Relaxed structures from a DFT study of these cases:
- FC6H4NH2 adsorbed on amorphous SiO2 with 4.1 OH per nm²
- the reaction OH* + FC6H4NH2 → C6H5FN* + H2O on amorphous SiO2 with 4.1 OH per nm²
- the reaction FC6H4NH2 → C6H5FN* + H* (by N-H scission, opening one of the surface's Si-O bonds) on amorphous SiO2 with 4.1 OH per nm²

They can include metastable forms and reference structures, such as a clean host or a free molecule. Learned potentials proposed many of the starting structures, and made any amorphous part.

A slab (C6FH18NO60Si29), relaxed in r2SCAN+rVV10 with the first 34 atoms held:
115
Lattice="12.0481 0 0 -0.1842 12.0409 0 0 0 32.5" pbc="T T F"
H 6.495 8.504 6
H 1.397 2.37 6.221
H 5.891 4.253 6.189
H 11.44 11.547 6.236
O 0.269 11.59 6.618
O 0.771 2.226 6.933
O 8.161 3.645 7.092
H 10.634 4.226 7.212
Si 6.606 3.958 7.436
Si 6.571 8.685 7.449
Si 0.771 0.764 7.654
O 7.192 10.182 7.744
H 2.94 4.14 7.884
Si 9.444 3.98 8.027
O 5.941 2.668 8.148
O 7.549 7.546 8.092
O 5.076 8.57 8.086
O 2.237 0.405 8.21
O 6.488 5.182 8.481
O 9.145 0.083 8.704
O 11.695 0.874 8.784
O 9.067 5.368 8.81
O 3.884 10.753 8.875
O 9.703 2.679 8.951
Si 7.654 6.183 8.968
Si 7.948 10.878 9
Si 3.326 0.06 9.346
Si 10.2 1.178 9.301
Si 4.285 9.267 9.312
O 8.806 9.659 9.647
O 2.968 8.441 9.835
O 6.863 11.426 10.101
O 5.329 9.28 10.562
O 2.308 11.819 10.685
Si 2.986 4.285 9.343
O 2.854 5.866 9.561
O 4.461 1.179 9.663
Si 5.355 2.53 9.666
O 4.389 3.779 9.973
O 1.823 3.481 10.14
O 7.333 6.409 10.542
Si 2.821 7.047 10.636
O 6.529 2.631 10.804
O 10.341 1.065 10.897
Si 9.208 9.459 11.217
O 11.721 3.272 11.524
O 1.428 6.948 11.459
O 10.698 9.957 11.546
O 4.156 7.017 11.57
Si 1.29 3.298 11.663
O 9.003 7.949 11.72
Si 7.111 11.481 11.697
O 9.062 3.153 11.79
Si 10.48 2.325 11.908
Si 4.975 8.394 11.899
Si 7.604 2.434 12
Si 7.654 7.077 11.979
O 7.94 0.861 12.067
O 8.196 10.369 12.09
Si 2.019 0.249 12.159
O 1.869 1.879 12.247
O 6.422 8.023 12.473
O 0.419 11.606 12.498
O 1.696 4.604 12.571
O 5.856 11.304 12.695
Si 1.058 6.11 12.81
O 3.965 9.245 12.815
Si 11.386 10.49 12.911
O 11.533 5.917 13.132
O 7.886 6.063 13.205
O 2.889 11.692 13.241
O 10.818 1.724 13.352
O 7.164 2.825 13.513
H 9.339 4.171 13.505
O -0.013 9.197 13.627
Si 3.417 10.299 13.906
O 10.293 11.204 13.906
O 1.618 7.07 14.014
O 9.908 4.168 14.29
Si 5.975 11.32 14.341
Si 10.337 0.689 14.485
Si 10.736 5.552 14.526
H 8.127 10.683 14.482
Si 1.083 8.495 14.599
H 0.369 3.027 14.746
O 8.803 1.056 14.83
Si 7.409 1.885 14.84
Si 8.068 6.512 14.809
O 2.276 9.569 14.763
O 7.257 10.448 14.829
O 6.221 0.796 14.857
O 9.695 6.732 14.915
O 4.632 10.654 14.907
H 7.328 8.726 14.957
H 2.528 1.823 15.052
O 7.247 7.804 15.24
C 1.134 3.443 15.393
C 2.341 2.766 15.551
O 11.295 0.726 15.782
H 7.817 4.483 15.816
O 7.495 5.392 15.799
N 11.763 5.371 15.876
C 0.911 4.666 16.033
O 0.442 8.201 16.062
H 11.439 1.556 16.242
O 7.378 2.768 16.189
C 3.311 3.326 16.354
H 11.747 6.207 16.447
F 4.498 2.67 16.511
H 6.499 3.004 16.513
H 0.036 8.948 16.509
C 1.922 5.191 16.849
C 3.126 4.526 17.012
H 1.765 6.146 17.336
H 3.917 4.939 17.625
